Relaxed surfaces of Ru4AlSi3 (P4/mmm)

Miller indices refer to the conventional cell with roughly a = 2.9 Å, c = 11.7 Å. A slab's termination, or an adsorbate's site, needn't be the most stable one. Unless it was free, the lattice is the bulk crystal's, which may come from another functional.

A (110) slab (5 Al, 20 Ru and 15 Si atoms), relaxed in r2SCAN:
40
Lattice="4.1328 0 0 0 11.7341 0 0 0 22.6856" pbc="T T F"
Al 2.066 0 7.162
Ru 0 1.561 7.21
Si 2.066 2.93 7.209
Si 2.066 8.804 7.209
Ru 0 10.174 7.21
Ru 0 4.423 7.339
Si 2.066 5.867 7.266
Ru 0 7.311 7.339
Al 0 0 9.223
Si 0 2.901 9.244
Si 0 8.833 9.244
Ru 2.066 1.567 9.289
Si 0 5.867 9.288
Ru 2.066 10.167 9.289
Ru 2.066 4.427 9.354
Ru 2.066 7.307 9.354
Al 2.066 0 11.343
Ru 0 1.562 11.343
Si 2.066 2.897 11.343
Ru 0 4.421 11.343
Si 2.066 5.867 11.343
Ru 0 7.313 11.343
Si 2.066 8.837 11.343
Ru 0 10.172 11.343
Ru 2.066 4.427 13.331
Ru 2.066 7.307 13.331
Ru 2.066 1.567 13.396
Si 0 2.901 13.442
Si 0 5.867 13.397
Si 0 8.833 13.442
Ru 2.066 10.167 13.396
Al 0 0 13.463
Ru 0 4.423 15.347
Ru 0 7.311 15.347
Si 2.066 5.867 15.42
Al 2.066 0 15.524
Ru 0 1.561 15.476
Si 2.066 2.93 15.477
Si 2.066 8.804 15.477
Ru 0 10.174 15.476

A (001) slab (2 Al, 8 Ru and 6 Si atoms), relaxed in r2SCAN:
16
Lattice="4.1328 0 0 0 4.1328 0 0 0 26.1541" pbc="T T F"
Si 2.066 0 7.573
Ru 0 0 8.72
Ru 2.066 2.066 8.72
Si 0 2.066 10.03
Si 2.066 0 10.226
Ru 0 0 11.529
Ru 2.066 2.066 11.529
Al 2.066 0 13.1
Al 0 2.066 13.054
Ru 0 0 14.625
Ru 2.066 2.066 14.625
Si 0 2.066 15.928
Si 2.066 0 16.124
Ru 0 0 17.434
Ru 2.066 2.066 17.434
Si 0 2.066 18.581

A (104) slab (5 Al, 20 Ru and 15 Si atoms), relaxed in r2SCAN:
40
Lattice="2.9223 0 0 0 16.563 0 0 0 22.8438" pbc="T T F"
Ru 0 7.161 7.219
Al 1.461 9.335 7.166
Si 1.461 1.056 7.348
Si 1.461 5.184 7.336
Ru 0 11.564 7.321
Si 1.461 13.54 7.29
Ru 0 3.077 7.402
Ru 0 15.571 7.399
Ru 0 5.154 9.341
Al 1.461 7.288 9.284
Si 1.461 11.434 9.252
Ru 0 1.028 9.428
Si 1.461 3.155 9.38
Ru 0 9.445 9.371
Ru 0 13.511 9.411
Si 1.461 15.568 9.369
Si 1.461 9.354 11.342
Ru 0 3.066 11.385
Al 1.461 5.219 11.422
Ru 0 11.452 11.405
Si 1.461 13.501 11.422
Ru 0 15.55 11.438
Si 1.461 1.085 11.501
Ru 0 7.373 11.459
Ru 0 9.41 13.416
Ru 0 13.49 13.433
Ru 0 0.994 13.472
Ru 0 5.284 13.503
Si 1.461 7.283 13.464
Si 1.461 11.434 13.475
Al 1.461 3.151 13.56
Si 1.461 15.568 13.592
Ru 0 7.361 15.441
Ru 0 11.431 15.445
Si 1.461 5.255 15.508
Si 1.461 9.383 15.496
Ru 0 15.437 15.523
Ru 0 3.278 15.624
Si 1.461 13.462 15.554
Al 1.461 1.104 15.678

A (103) slab (10 Al, 40 Ru and 30 Si atoms), relaxed in r2SCAN:
80
Lattice="5.8447 0 0 0 14.6476 0 0 0 26.1254" pbc="T T F"
Si 1.461 3.499 7.435
Ru 2.934 1.628 7.706
Ru 5.833 1.628 7.706
Si 1.461 14.386 7.832
Si 4.384 14.301 7.877
Ru 0.016 12.423 8.142
Ru 2.907 12.423 8.142
Al 1.461 10.24 8.3
Al 4.384 10.267 8.296
Ru 2.929 8.158 8.649
Ru 5.838 8.158 8.649
Si 4.384 6.235 8.989
Si 1.461 6.274 9.015
Ru 0.005 4.224 9.205
Ru 2.918 4.224 9.205
Si 4.384 2.189 9.503
Si 1.461 2 9.566
Ru 0.001 14.597 9.997
Ru 2.922 14.597 9.997
Si 1.461 12.601 10.085
Si 4.384 12.585 10.075
Ru 0 10.669 10.489
Ru 2.922 10.669 10.489
Al 1.461 8.542 10.694
Al 4.384 8.536 10.687
Ru 2.926 6.431 10.998
Ru 5.841 6.431 10.998
Si 1.461 4.474 11.219
Si 4.384 4.482 11.315
Ru 2.923 2.394 11.491
Ru 5.844 2.394 11.491
Si 1.461 0.328 11.917
Si 4.384 0.344 11.904
Ru 0 12.881 12.286
Ru 2.923 12.881 12.286
Si 1.461 10.847 12.461
Si 4.384 10.853 12.464
Ru 2.931 8.932 12.846
Ru 5.836 8.932 12.846
Al 1.461 6.778 13.056
Al 4.384 6.775 13.069
Ru 0.009 4.621 13.28
Ru 2.913 4.621 13.28
Si 1.461 2.7 13.662
Si 4.384 2.706 13.664
Ru 0 0.672 13.84
Ru 2.922 0.672 13.84
Si 1.461 13.209 14.221
Si 4.384 13.225 14.208
Ru 0.001 11.159 14.634
Ru 2.921 11.159 14.634
Si 1.461 9.071 14.81
Si 4.384 9.079 14.906
Ru 0.004 7.122 15.127
Ru 2.919 7.122 15.127
Al 1.461 5.017 15.438
Al 4.384 5.011 15.431
Ru 0 2.884 15.637
Ru 2.922 2.884 15.637
Si 4.384 0.952 16.04
Si 1.461 0.968 16.051
Ru -0.001 13.604 16.129
Ru 2.923 13.604 16.129
Si 1.461 11.364 16.622
Si 4.384 11.553 16.559
Ru 2.927 9.329 16.92
Ru 5.84 9.329 16.92
Si 1.461 7.318 17.136
Si 4.384 7.279 17.111
Ru 0.007 5.396 17.476
Ru 2.916 5.396 17.476
Al 1.461 3.286 17.83
Al 4.384 3.313 17.826
Ru 2.938 1.13 17.984
Ru 5.829 1.13 17.984
Si 1.461 13.899 18.248
Si 4.384 13.815 18.293
Ru 0.011 11.925 18.419
Ru 2.911 11.925 18.419
Si 4.384 10.054 18.69
